Relaxed structures from a DFT study of As substituting for Si at the (131) twin boundary in C54 TiSi2

They can include metastable forms and reference structures, such as a clean host or a free molecule. Learned potentials proposed many of the starting structures, and made any amorphous part.

A periodic cell (AsSi95Ti48), relaxed in r2SCAN with the first 24 atoms held:
144
Lattice="6.2638 7.4844 0 -3.5063 7.4844 0 0 0 27.4326" pbc="T T T"
Ti 1.402 2.964 0.413
Si 0.336 5.353 0.404
Si -0.906 8.06 0.448
Si 3.979 8.061 0.448
Ti 2.78 10.448 0.413
Si 1.715 12.837 0.404
Si 0.205 0.773 0.925
Si 1.583 8.257 0.925
Ti -2.142 5.871 0.962
Ti 2.743 5.87 0.962
Si -1.057 3.393 1.124
Si 0.322 10.877 1.124
Si 1.327 4.375 25.55
Ti 0.109 6.912 25.626
Ti 4.994 6.912 25.626
Si 2.706 11.86 25.55
Si -0.995 9.371 25.68
Si 3.89 9.371 25.68
Si -2.344 6.435 25.895
Si 2.541 6.435 25.895
Si 0.037 1.687 26.008
Si 1.417 9.171 26.008
Ti -1.098 4.062 26.09
Ti 0.281 11.545 26.09
Ti 0.252 6.974 2.62
Ti 5.137 6.974 2.62
Si 1.453 4.503 2.729
Si -0.922 9.433 2.663
Si 3.963 9.432 2.664
Si 2.831 11.988 2.729
Ti 0.15 2.378 3.225
Si -0.995 4.834 3.223
Si 3.889 4.834 3.222
Ti 1.529 9.863 3.225
Si -2.196 7.37 3.285
Si 2.689 7.37 3.286
Ti 2.607 3.523 4.98
Si 1.43 5.997 4.955
Si 0.276 8.523 4.997
Si 5.162 8.524 5
Ti 3.985 11.008 4.982
Si 2.809 13.484 4.956
Ti -1.013 6.39 5.522
Ti 3.871 6.39 5.524
Si -2.17 8.861 5.49
Si 2.715 8.862 5.491
Si 0.165 3.909 5.558
Si 1.544 11.394 5.553
Si -1.105 2.504 7.2
Ti -3.435 7.521 7.247
Ti 1.45 7.518 7.244
Si 0.275 9.994 7.197
Si -2.269 5.054 7.284
Si 2.613 5.052 7.284
Ti 1.332 2.911 7.806
Si 0.167 5.397 7.787
Si -0.992 7.907 7.834
Si 3.89 7.91 7.844
Ti 2.72 10.398 7.804
Si 1.546 12.882 7.781
Si 0.036 1.56 9.524
Ti -1.104 4.04 9.505
Si -2.255 6.529 9.514
Si 2.617 6.528 9.518
Si 1.432 9.049 9.488
Ti 0.277 11.531 9.505
Si -1.041 9.423 9.989
Si 3.863 9.405 10.047
Si 1.339 4.438 10.099
Si 2.733 11.932 10.081
Ti 0.175 6.925 10.179
Ti 5.058 6.909 10.159
Si 0.068 3.118 11.786
Ti -2.173 8.058 11.843
Si 1.45 10.673 11.756
Ti 2.692 8.051 11.864
Si -1.12 5.574 11.958
Si 3.767 5.601 11.965
Si 5.156 8.55 12.228
Si 1.366 5.769 12.322
As 0.279 8.577 12.29
Si 2.739 13.296 12.309
Ti 2.491 3.41 12.372
Ti 3.862 10.895 12.379
Si 0.993 2.067 14.088
Ti -0.038 4.488 14.129
Si 2.4 9.602 14.14
Ti 1.341 11.987 14.123
Si -1.29 6.872 14.19
Si 3.623 6.897 14.158
Si 1.127 6.647 14.724
Ti 4.859 9.077 14.728
Si 2.512 14.166 14.697
Ti -0.025 9.057 14.752
Si 2.416 4.031 14.853
Si 3.796 11.555 14.853
Ti 2.483 7.982 16.347
Si -1.221 5.514 16.406
Si 3.66 5.518 16.375
Ti -2.4 7.977 16.37
Si -0.093 2.963 16.464
Si 1.284 10.458 16.468
Ti 1.214 5.088 16.966
Si 0.051 7.577 17.047
Si 4.93 7.579 17.035
Si -1.154 10.122 16.973
Si 3.733 10.126 16.965
Ti 2.59 12.579 16.97
Si -0.056 1.482 18.697
Ti -1.234 3.954 18.719
Si -2.409 6.436 18.745
Si 2.475 6.439 18.736
Si 1.323 8.969 18.7
Ti 0.145 11.442 18.718
Si 0.04 6.099 19.242
Si 4.924 6.105 19.237
Si 1.209 3.573 19.302
Ti -1.117 8.575 19.271
Ti 3.767 8.577 19.271
Si 2.587 11.06 19.302
Si 2.492 4.981 20.939
Si 3.871 12.464 20.941
Ti 6.199 7.45 20.991
Ti 1.315 7.45 20.991
Si 0.152 9.924 21.022
Si 5.036 9.923 21.023
Si 1.221 2.095 21.528
Si 2.6 9.581 21.528
Ti 0.052 4.58 21.561
Si -1.125 7.059 21.594
Si 3.76 7.059 21.592
Ti 1.431 12.066 21.559
Ti 2.497 3.454 23.249
Ti 3.876 10.938 23.25
Si 1.346 5.941 23.282
Si 0.151 8.457 23.254
Si 5.036 8.456 23.253
Si 2.724 13.425 23.282
Si 0.052 3.068 23.842
Si -1.086 5.584 23.779
Si 3.799 5.584 23.779
Si 1.431 10.552 23.842
Ti -2.285 8.081 23.872
Ti 2.6 8.081 23.872

A periodic cell (AsSi95Ti48), relaxed in r2SCAN with the first 24 atoms held:
144
Lattice="6.2638 7.4844 0 -3.5063 7.4844 0 0 0 27.4326" pbc="T T T"
Ti 1.402 2.964 0.413
Si 0.336 5.353 0.404
Si -0.906 8.06 0.448
Si 3.979 8.061 0.448
Ti 2.78 10.448 0.413
Si 1.715 12.837 0.404
Si 0.205 0.773 0.925
Si 1.583 8.257 0.925
Ti -2.142 5.871 0.962
Ti 2.743 5.87 0.962
Si -1.057 3.393 1.124
Si 0.322 10.877 1.124
Si 1.327 4.375 25.55
Ti 0.109 6.912 25.626
Ti 4.994 6.912 25.626
Si 2.706 11.86 25.55
Si -0.995 9.371 25.68
Si 3.89 9.371 25.68
Si -2.344 6.435 25.895
Si 2.541 6.435 25.895
Si 0.037 1.687 26.008
Si 1.417 9.171 26.008
Ti -1.098 4.062 26.09
Ti 0.281 11.545 26.09
Ti 0.249 6.973 2.622
Ti 5.134 6.973 2.622
Si 1.45 4.501 2.729
Si -0.925 9.431 2.664
Si 3.96 9.431 2.664
Si 2.829 11.985 2.73
Ti 0.148 2.376 3.229
Si -0.999 4.831 3.225
Si 3.886 4.831 3.225
Ti 1.526 9.86 3.228
Si -2.199 7.368 3.29
Si 2.686 7.368 3.29
Ti 2.6 3.517 4.982
Si 1.424 5.993 4.959
Si 0.27 8.52 5.003
Si 5.155 8.522 5.005
Ti 3.979 11.003 4.984
Si 2.803 13.478 4.96
Ti -1.02 6.385 5.529
Ti 3.865 6.385 5.527
Si -2.176 8.856 5.497
Si 2.708 8.857 5.496
Si 0.159 3.904 5.56
Si 1.537 11.388 5.559
Si -1.114 2.504 7.202
Si 0.264 9.986 7.203
Si -2.28 5.044 7.289
Si 2.604 5.043 7.285
Ti -3.442 7.517 7.256
Ti 1.441 7.515 7.253
Ti 1.326 2.902 7.82
Si 0.157 5.387 7.787
Si 3.883 7.91 7.847
Ti 2.705 10.386 7.819
Si 1.536 12.873 7.785
Si -1.002 7.908 7.854
Si 0.04 1.551 9.543
Ti -1.113 4.038 9.514
Si -2.271 6.516 9.518
Si 2.612 6.517 9.505
Si 1.411 9.031 9.538
Ti 0.265 11.513 9.503
Si 3.845 9.395 10.035
Si 1.336 4.43 10.108
Ti 0.166 6.893 10.146
Ti 5.049 6.9 10.143
Si -1.031 9.392 10.052
Si 2.71 11.908 10.108
Si 0.072 3.149 11.806
Si 3.761 5.534 11.845
Si 1.445 10.588 11.804
Ti -2.213 8.063 11.89
Ti 2.68 8.056 11.887
Si -1.124 5.6 11.953
Si 5.144 8.597 12.136
Si 0.244 8.538 12.193
Si 1.35 5.808 12.296
Si 2.72 13.295 12.288
Ti 2.492 3.422 12.377
Ti 3.866 10.911 12.368
Si 1.028 2.109 14.105
Ti -0.025 4.51 14.122
Si -1.236 6.911 14.146
Si 2.389 9.635 14.1
Ti 1.342 12.015 14.119
As 3.639 6.918 14.164
Si 1.11 6.685 14.705
Ti 0.007 9.082 14.701
Ti 4.887 9.085 14.689
Si 2.603 14.164 14.661
Si 3.81 11.561 14.843
Si 2.428 4.055 14.855
Si -1.204 5.529 16.387
Ti -2.38 7.992 16.353
Ti 2.506 7.984 16.359
Si -0.074 2.973 16.453
Si 3.679 5.486 16.463
Si 1.31 10.453 16.462
Si 3.755 10.128 16.948
Ti 1.231 5.104 16.957
Si 0.065 7.596 17.037
Si 4.957 7.588 17.045
Si -1.129 10.132 16.956
Ti 2.611 12.587 16.955
Si -0.045 1.493 18.691
Ti -1.223 3.961 18.709
Si -2.399 6.443 18.737
Si 2.484 6.441 18.748
Si 1.337 8.973 18.697
Ti 0.158 11.438 18.723
Si 0.048 6.107 19.233
Si 4.934 6.105 19.234
Si 1.219 3.58 19.296
Ti -1.107 8.582 19.263
Ti 3.78 8.581 19.265
Si 2.602 11.061 19.295
Si 2.499 4.983 20.939
Si 3.879 12.468 20.934
Ti 1.322 7.452 20.989
Ti 6.207 7.454 20.986
Si 0.159 9.926 21.021
Si 5.044 9.929 21.019
Si 1.228 2.099 21.523
Si 2.607 9.582 21.523
Ti 0.06 4.585 21.555
Si -1.119 7.062 21.59
Si 3.768 7.062 21.591
Ti 1.44 12.068 21.554
Ti 2.501 3.454 23.249
Ti 3.879 10.94 23.247
Si 1.349 5.942 23.281
Si 0.155 8.457 23.252
Si 5.04 8.459 23.25
Si 2.728 13.428 23.279
Si 0.055 3.07 23.84
Si -1.082 5.585 23.776
Si 3.803 5.584 23.776
Si 1.435 10.553 23.84
Ti -2.281 8.083 23.869
Ti 2.604 8.082 23.869

A periodic cell (AsSi95Ti48), relaxed in r2SCAN with the first 24 atoms held:
144
Lattice="6.2638 7.4844 0 -3.5063 7.4844 0 0 0 27.4326" pbc="T T T"
Ti 1.402 2.964 0.413
Si 0.336 5.353 0.404
Si -0.906 8.06 0.448
Si 3.979 8.061 0.448
Ti 2.78 10.448 0.413
Si 1.715 12.837 0.404
Si 0.205 0.773 0.925
Si 1.583 8.257 0.925
Ti -2.142 5.871 0.962
Ti 2.743 5.87 0.962
Si -1.057 3.393 1.124
Si 0.322 10.877 1.124
Si 1.327 4.375 25.55
Ti 0.109 6.912 25.626
Ti 4.994 6.912 25.626
Si 2.706 11.86 25.55
Si -0.995 9.371 25.68
Si 3.89 9.371 25.68
Si -2.344 6.435 25.895
Si 2.541 6.435 25.895
Si 0.037 1.687 26.008
Si 1.417 9.171 26.008
Ti -1.098 4.062 26.09
Ti 0.281 11.545 26.09
Ti 0.25 6.974 2.622
Ti 5.135 6.973 2.621
Si 1.451 4.501 2.73
Si -0.924 9.432 2.665
Si 3.961 9.432 2.665
Si 2.83 11.986 2.729
Ti 0.149 2.376 3.227
Si -0.997 4.832 3.224
Si 3.888 4.832 3.225
Ti 1.528 9.861 3.228
Si -2.198 7.369 3.288
Si 2.687 7.369 3.29
Ti 2.603 3.521 4.985
Si 1.427 5.996 4.96
Si 0.273 8.522 5.005
Si 5.157 8.523 5.003
Ti 3.981 11.004 4.982
Si 2.804 13.479 4.958
Ti -1.018 6.386 5.524
Ti 3.867 6.388 5.529
Si -2.173 8.858 5.494
Si 2.711 8.859 5.499
Si 0.161 3.906 5.558
Si 1.541 11.39 5.562
Si -1.112 2.503 7.202
Si 0.27 9.99 7.207
Si -2.279 5.045 7.283
Si 2.607 5.049 7.29
Ti -3.442 7.518 7.251
Ti 1.446 7.519 7.256
Ti 1.33 2.906 7.81
Si 0.159 5.392 7.784
Si -1.002 7.907 7.845
Ti 2.709 10.39 7.821
Si 1.54 12.876 7.791
Si 3.886 7.911 7.855
Si 0.046 1.554 9.534
Ti -1.115 4.037 9.505
Si -2.272 6.513 9.508
Si 2.617 6.524 9.519
Si 1.428 9.037 9.546
Ti 0.267 11.526 9.514
Si -1.02 9.4 10.029
Si 1.332 4.425 10.094
Ti 0.163 6.903 10.15
Si 3.862 9.396 10.055
Si 2.714 11.909 10.114
Ti 5.055 6.906 10.161
Si 0.055 3.127 11.781
Ti -2.2 8.051 11.826
Si 1.435 10.611 11.811
Si -1.126 5.591 11.947
Ti 2.679 8.07 11.893
Si 3.762 5.604 11.952
Si 0.241 8.558 12.197
Si 5.145 8.558 12.224
Ti 2.471 3.427 12.349
Si 1.342 5.822 12.268
Si 2.732 13.298 12.304
Ti 3.861 10.906 12.378
Si 0.954 2.001 14.043
Ti -0.017 4.515 14.115
Si -1.275 6.917 14.144
Si 2.377 9.603 14.11
Ti 1.35 12.009 14.131
Si 3.643 6.913 14.165
Si 1.13 6.767 14.61
Ti -0.034 9.099 14.711
Ti 4.844 9.094 14.727
Si 2.528 14.189 14.687
As 2.429 4.043 14.811
Si 3.807 11.553 14.848
Si -1.203 5.529 16.377
Si 3.701 5.576 16.434
Ti -2.384 7.988 16.361
Ti 2.498 7.983 16.35
Si -0.088 2.956 16.483
Si 1.314 10.435 16.489
Ti 1.233 5.097 16.941
Si 0.062 7.584 17.028
Si 4.953 7.619 17.036
Si -1.138 10.104 16.993
Si 3.745 10.136 16.956
Ti 2.608 12.588 16.955
Si -0.046 1.495 18.7
Ti -1.225 3.961 18.713
Si -2.403 6.44 18.735
Si 2.474 6.441 18.743
Si 1.329 8.973 18.692
Ti 0.15 11.447 18.705
Si 0.043 6.107 19.232
Si 4.928 6.108 19.233
Si 1.218 3.582 19.303
Ti -1.111 8.571 19.275
Ti 3.773 8.58 19.27
Si 2.595 11.064 19.297
Si 2.499 4.984 20.937
Si 3.876 12.468 20.937
Ti 1.319 7.454 20.985
Ti 6.204 7.455 20.987
Si 0.156 9.93 21.02
Si 5.04 9.929 21.023
Si 1.224 2.1 21.525
Si 2.604 9.584 21.525
Ti 0.058 4.585 21.555
Si -1.121 7.062 21.59
Si 3.764 7.063 21.593
Ti 1.437 12.07 21.555
Ti 2.499 3.456 23.248
Ti 3.878 10.939 23.249
Si 1.348 5.943 23.28
Si 0.153 8.458 23.251
Si 5.038 8.459 23.253
Si 2.728 13.427 23.28
Si 0.054 3.07 23.84
Si -1.083 5.585 23.777
Si 3.802 5.586 23.777
Si 1.433 10.554 23.84
Ti -2.283 8.082 23.871
Ti 2.602 8.083 23.87

A periodic cell (AsSi95Ti48), relaxed in r2SCAN with the first 24 atoms held:
144
Lattice="6.2638 7.4844 0 -3.5063 7.4844 0 0 0 27.4326" pbc="T T T"
Ti 1.402 2.964 0.413
Si 0.336 5.353 0.404
Si -0.906 8.06 0.448
Si 3.979 8.061 0.448
Ti 2.78 10.448 0.413
Si 1.715 12.837 0.404
Si 0.205 0.773 0.925
Si 1.583 8.257 0.925
Ti -2.142 5.871 0.962
Ti 2.743 5.87 0.962
Si -1.057 3.393 1.124
Si 0.322 10.877 1.124
Si 1.327 4.375 25.55
Ti 0.109 6.912 25.626
Ti 4.994 6.912 25.626
Si 2.706 11.86 25.55
Si -0.995 9.371 25.68
Si 3.89 9.371 25.68
Si -2.344 6.435 25.895
Si 2.541 6.435 25.895
Si 0.037 1.687 26.008
Si 1.417 9.171 26.008
Ti -1.098 4.062 26.09
Ti 0.281 11.545 26.09
Ti 0.247 6.972 2.621
Ti 5.132 6.972 2.62
Si 1.448 4.5 2.728
Si -0.927 9.43 2.664
Si 3.958 9.43 2.663
Si 2.827 11.985 2.728
Ti 0.146 2.375 3.227
Si -1.001 4.831 3.224
Si 3.884 4.831 3.225
Ti 1.524 9.859 3.228
Si -2.201 7.367 3.289
Si 2.684 7.367 3.289
Ti 2.597 3.517 4.983
Si 1.42 5.993 4.959
Si 0.267 8.52 5.003
Si 5.151 8.519 5
Ti 3.975 11.001 4.981
Si 2.798 13.475 4.957
Ti -1.025 6.383 5.524
Ti 3.861 6.383 5.527
Si -2.18 8.855 5.495
Si 2.705 8.855 5.496
Si 0.154 3.902 5.557
Si 1.534 11.386 5.561
Si -1.12 2.498 7.198
Si 0.259 9.984 7.203
Si -2.287 5.041 7.283
Si 2.6 5.042 7.285
Ti -3.45 7.513 7.252
Ti 1.437 7.515 7.254
Ti 1.321 2.9 7.811
Si 0.152 5.388 7.781
Si -1.01 7.904 7.849
Si 3.877 7.905 7.848
Ti 2.699 10.384 7.817
Si 1.53 12.869 7.789
Si 0.033 1.544 9.533
Ti -1.124 4.033 9.497
Si -2.281 6.508 9.511
Si 2.608 6.522 9.518
Si 1.409 9.032 9.541
Ti 0.258 11.517 9.512
Si -1.039 9.392 10.045
Si 3.842 9.39 10.043
Si 1.329 4.435 10.082
Ti 0.155 6.895 10.145
Ti 5.043 6.891 10.148
Si 2.703 11.902 10.113
Si 0.029 3.148 11.715
Si 1.429 10.597 11.812
Ti -2.229 8.051 11.864
Ti 2.655 8.056 11.882
Si -1.133 5.598 11.95
Si 3.756 5.598 11.956
Si 0.229 8.54 12.189
Si 5.099 8.56 12.173
Si 1.343 5.804 12.283
Si 2.723 13.288 12.298
Ti 2.465 3.425 12.371
Ti 3.856 10.903 12.374
As 1.028 2.069 14.07
Ti -0.011 4.499 14.117
Si 2.409 9.591 14.108
Ti 1.358 11.993 14.125
Si -1.228 6.872 14.156
Si 3.654 6.911 14.159
Si 1.171 6.704 14.651
Ti -0.003 9.085 14.709
Ti 4.901 9.092 14.717
Si 2.541 14.156 14.685
Si 3.818 11.551 14.848
Si 2.457 4.13 14.863
Ti -2.375 8.003 16.349
Si -1.2 5.535 16.391
Si 3.696 5.543 16.407
Ti 2.508 7.993 16.352
Si -0.1 2.991 16.535
Si 1.306 10.466 16.458
Ti 1.239 5.11 16.957
Si 0.07 7.598 17.024
Si 4.96 7.603 17.029
Si -1.124 10.148 16.973
Si 3.74 10.139 16.971
Ti 2.619 12.589 16.961
Si -0.037 1.49 18.706
Ti -1.22 3.967 18.722
Si -2.392 6.447 18.743
Si 2.493 6.448 18.739
Si 1.34 8.976 18.695
Ti 0.164 11.452 18.718
Si 0.056 6.115 19.231
Si 4.943 6.113 19.236
Si 1.227 3.584 19.299
Ti -1.099 8.586 19.266
Ti 3.783 8.583 19.267
Si 2.602 11.065 19.301
Si 2.504 4.989 20.938
Si 3.882 12.473 20.939
Ti 1.326 7.457 20.989
Ti 6.211 7.457 20.991
Si 0.162 9.932 21.022
Si 5.047 9.931 21.024
Si 1.232 2.101 21.527
Si 2.61 9.586 21.525
Ti 0.064 4.589 21.556
Si -1.114 7.067 21.589
Si 3.77 7.067 21.591
Ti 1.443 12.073 21.557
Ti 2.503 3.458 23.248
Ti 3.881 10.942 23.249
Si 1.351 5.946 23.281
Si 0.157 8.46 23.253
Si 5.042 8.459 23.255
Si 2.73 13.429 23.282
Si 0.057 3.071 23.84
Si -1.08 5.587 23.776
Si 3.804 5.587 23.777
Si 1.436 10.555 23.84
Ti -2.28 8.084 23.87
Ti 2.605 8.084 23.87

A periodic cell (AsSi95Ti48), relaxed in r2SCAN with the first 24 atoms held:
144
Lattice="6.2638 7.4844 0 -3.5063 7.4844 0 0 0 27.4326" pbc="T T T"
Ti 1.402 2.964 0.413
Si 0.336 5.353 0.404
Si -0.906 8.06 0.448
Si 3.979 8.061 0.448
Ti 2.78 10.448 0.413
Si 1.715 12.837 0.404
Si 0.205 0.773 0.925
Si 1.583 8.257 0.925
Ti -2.142 5.871 0.962
Ti 2.743 5.87 0.962
Si -1.057 3.393 1.124
Si 0.322 10.877 1.124
Si 1.327 4.375 25.55
Ti 0.109 6.912 25.626
Ti 4.994 6.912 25.626
Si 2.706 11.86 25.55
Si -0.995 9.371 25.68
Si 3.89 9.371 25.68
Si -2.344 6.435 25.895
Si 2.541 6.435 25.895
Si 0.037 1.687 26.008
Si 1.417 9.171 26.008
Ti -1.098 4.062 26.09
Ti 0.281 11.545 26.09
Ti 0.251 6.972 2.621
Ti 5.137 6.973 2.622
Si 1.453 4.501 2.729
Si -0.923 9.431 2.665
Si 3.963 9.431 2.665
Si 2.832 11.985 2.729
Ti 0.15 2.376 3.228
Si -0.996 4.832 3.225
Si 3.889 4.832 3.224
Ti 1.529 9.86 3.227
Si -2.196 7.368 3.29
Si 2.688 7.368 3.288
Ti 2.606 3.518 4.982
Si 1.429 5.994 4.958
Si 0.275 8.521 5.003
Si 5.161 8.521 5.005
Ti 3.986 11.004 4.985
Si 2.808 13.479 4.96
Ti -1.014 6.386 5.529
Ti 3.87 6.384 5.524
Si -2.17 8.858 5.498
Si 2.715 8.857 5.494
Si 0.165 3.905 5.561
Si 1.543 11.388 5.557
Si -1.105 2.503 7.205
Si 0.272 9.985 7.202
Si -2.272 5.046 7.29
Si 2.611 5.043 7.283
Ti -3.435 7.516 7.255
Ti 1.449 7.516 7.251
Ti 1.335 2.903 7.821
Si 0.167 5.39 7.79
Si 3.889 7.905 7.844
Ti 2.714 10.388 7.811
Si 1.543 12.874 7.784
Si -0.994 7.909 7.856
Si 0.055 1.547 9.544
Ti -1.104 4.038 9.512
Si -2.261 6.519 9.52
Si 2.619 6.511 9.507
Si 1.432 9.036 9.537
Ti 0.272 11.519 9.507
Si 3.871 9.399 10.029
Si 1.342 4.423 10.112
Ti 5.055 6.895 10.146
Si -1.015 9.392 10.055
Si 2.721 11.911 10.101
Ti 0.177 6.902 10.158
Si 0.071 3.123 11.81
Ti 2.693 8.042 11.824
Si 1.445 10.603 11.777
Si 3.769 5.587 11.947
Ti -2.202 8.063 11.887
Si -1.117 5.601 11.956
Si 0.267 8.546 12.231
Si 5.136 8.553 12.176
Si 1.359 5.808 12.299
Si 2.735 13.29 12.294
Ti 2.495 3.418 12.377
Ti 3.87 10.912 12.354
Si 2.386 9.542 13.992
Si 1.016 2.115 14.098
Ti -0.03 4.521 14.119
Si 3.623 6.926 14.131
Ti 1.346 11.987 14.128
Si -1.241 6.918 14.156
Si 2.523 14.191 14.648
Si 1.151 6.71 14.677
Ti -0.013 9.108 14.733
Ti 4.872 9.093 14.684
Si 2.403 4.083 14.847
Si 3.805 11.536 14.826
Ti -2.39 7.991 16.338
Si -0.082 2.995 16.424
Si -1.217 5.531 16.359
Si 3.643 5.614 16.351
Ti 2.489 8.017 16.352
As 1.292 10.46 16.474
Si 3.817 10.123 16.946
Ti 2.59 12.588 16.941
Ti 1.221 5.11 16.961
Si 0.049 7.566 17.047
Si 4.946 7.609 17.023
Si -1.218 10.147 16.977
Si -0.049 1.499 18.692
Ti -1.228 3.971 18.707
Si -2.405 6.444 18.728
Si 2.484 6.44 18.746
Si 1.327 8.951 18.74
Ti 0.153 11.447 18.702
Si 0.044 6.116 19.233
Si 4.931 6.11 19.224
Si 1.214 3.588 19.308
Ti -1.115 8.586 19.262
Ti 3.775 8.587 19.258
Si 2.599 11.062 19.326
Si 2.498 4.99 20.939
Si 3.875 12.479 20.934
Ti 1.318 7.451 20.996
Ti 6.203 7.458 20.98
Si 0.15 9.93 21.026
Si 5.038 9.932 21.019
Si 1.221 2.102 21.523
Si 2.6 9.585 21.524
Ti 0.056 4.588 21.555
Si -1.124 7.069 21.591
Si 3.766 7.066 21.588
Ti 1.436 12.072 21.555
Ti 2.498 3.456 23.247
Ti 3.877 10.942 23.246
Si 1.348 5.943 23.282
Si 0.152 8.46 23.254
Si 5.038 8.46 23.25
Si 2.726 13.43 23.277
Si 0.053 3.071 23.841
Si -1.084 5.587 23.776
Si 3.801 5.586 23.776
Si 1.433 10.555 23.841
Ti -2.284 8.084 23.87
Ti 2.602 8.083 23.869

A periodic cell (AsSi95Ti48), relaxed in r2SCAN with the first 24 atoms held:
144
Lattice="6.2638 7.4844 0 -3.5063 7.4844 0 0 0 27.4326" pbc="T T T"
Ti 1.402 2.964 0.413
Si 0.336 5.353 0.404
Si -0.906 8.06 0.448
Si 3.979 8.061 0.448
Ti 2.78 10.448 0.413
Si 1.715 12.837 0.404
Si 0.205 0.773 0.925
Si 1.583 8.257 0.925
Ti -2.142 5.871 0.962
Ti 2.743 5.87 0.962
Si -1.057 3.393 1.124
Si 0.322 10.877 1.124
Si 1.327 4.375 25.55
Ti 0.109 6.912 25.626
Ti 4.994 6.912 25.626
Si 2.706 11.86 25.55
Si -0.995 9.371 25.68
Si 3.89 9.371 25.68
Si -2.344 6.435 25.895
Si 2.541 6.435 25.895
Si 0.037 1.687 26.008
Si 1.417 9.171 26.008
Ti -1.098 4.062 26.09
Ti 0.281 11.545 26.09
Ti 0.245 6.97 2.621
Ti 5.13 6.97 2.621
Si 1.446 4.497 2.729
Si -0.929 9.428 2.664
Si 3.956 9.428 2.664
Si 2.825 11.982 2.728
Ti 0.143 2.371 3.231
Si -1.004 4.827 3.228
Si 3.881 4.827 3.228
Ti 1.522 9.856 3.231
Si -2.203 7.364 3.292
Si 2.682 7.364 3.292
Ti 2.593 3.511 4.984
Si 1.415 5.987 4.961
Si 0.262 8.515 5.006
Si 5.146 8.514 5.006
Ti 3.971 10.996 4.984
Si 2.794 13.471 4.961
Ti -1.029 6.377 5.531
Ti 3.856 6.377 5.532
Si -2.185 8.848 5.5
Si 2.699 8.849 5.501
Si 0.15 3.896 5.563
Si 1.529 11.38 5.564
Si -1.129 2.491 7.206
Si 0.252 9.976 7.207
Si -2.294 5.033 7.29
Si 2.591 5.032 7.29
Ti -3.456 7.506 7.259
Ti 1.429 7.506 7.26
Ti 1.312 2.889 7.821
Si 0.143 5.375 7.79
Ti 2.691 10.376 7.825
Si 1.523 12.86 7.792
Si -1.016 7.897 7.857
Si 3.869 7.898 7.858
Ti -1.131 4.02 9.516
Si -2.288 6.502 9.52
Si 2.597 6.502 9.519
Si 1.403 9.02 9.549
Ti 0.251 11.507 9.519
Si 0.023 1.535 9.55
Si -1.05 9.377 10.047
Si 1.315 4.399 10.096
Ti 0.148 6.883 10.14
Ti 5.034 6.882 10.14
Si 3.833 9.374 10.052
Si 2.696 11.893 10.112
Si 0.047 3.102 11.825
Si 1.427 10.589 11.828
Si -1.139 5.597 11.948
Si 3.755 5.593 11.949
Ti 2.636 8.045 11.91
Ti -2.248 8.057 11.898
Si 1.334 5.776 12.235
Si 0.203 8.537 12.177
Si 5.089 8.531 12.173
Si 2.718 13.282 12.279
Ti 2.475 3.423 12.363
Ti 3.853 10.907 12.361
Si 1.049 2.136 14.117
Ti -0.023 4.533 14.114
Si -1.216 6.91 14.148
Si 2.418 9.619 14.116
Ti 1.357 12.013 14.121
Si 3.696 6.914 14.156
Si 1.222 6.76 14.489
Si 2.57 14.205 14.635
Ti 0.02 9.105 14.699
Ti 4.906 9.108 14.673
Si 2.433 4.115 14.82
Si 3.804 11.567 14.815
Si -1.216 5.486 16.34
Ti -2.357 8.01 16.342
Ti 2.504 8.001 16.33
Si -0.073 2.992 16.446
Si 3.685 5.551 16.377
Si 1.314 10.495 16.448
Ti 1.232 5.132 16.947
Si 3.758 10.146 16.942
Si -1.152 10.213 16.937
Ti 2.618 12.609 16.947
As 0.081 7.599 17.02
Si 4.964 7.612 17.007
Si -0.029 1.5 18.682
Ti -1.208 3.975 18.699
Si 1.367 9.044 18.748
Ti 0.169 11.461 18.71
Si -2.396 6.443 18.754
Si 2.508 6.44 18.756
Si 4.945 6.129 19.22
Ti -1.089 8.592 19.247
Ti 3.792 8.596 19.25
Si 1.231 3.584 19.299
Si 0.061 6.089 19.276
Si 2.621 11.107 19.291
Si 2.506 4.994 20.935
Si 3.891 12.482 20.94
Ti 1.328 7.465 20.984
Ti 6.214 7.462 20.985
Si 0.156 9.938 21.029
Si 5.048 9.936 21.012
Si 1.229 2.107 21.521
Si 2.611 9.594 21.516
Ti 0.068 4.587 21.561
Si -1.111 7.076 21.594
Si 3.774 7.073 21.585
Ti 1.446 12.08 21.55
Ti 2.503 3.461 23.245
Si 5.044 8.464 23.249
Ti 3.883 10.945 23.244
Si 1.353 5.95 23.281
Si 0.16 8.465 23.253
Si 2.73 13.433 23.28
Si 0.058 3.072 23.84
Si -1.08 5.589 23.776
Si 3.805 5.59 23.774
Si 1.438 10.559 23.839
Ti -2.278 8.086 23.869
Ti 2.608 8.088 23.866
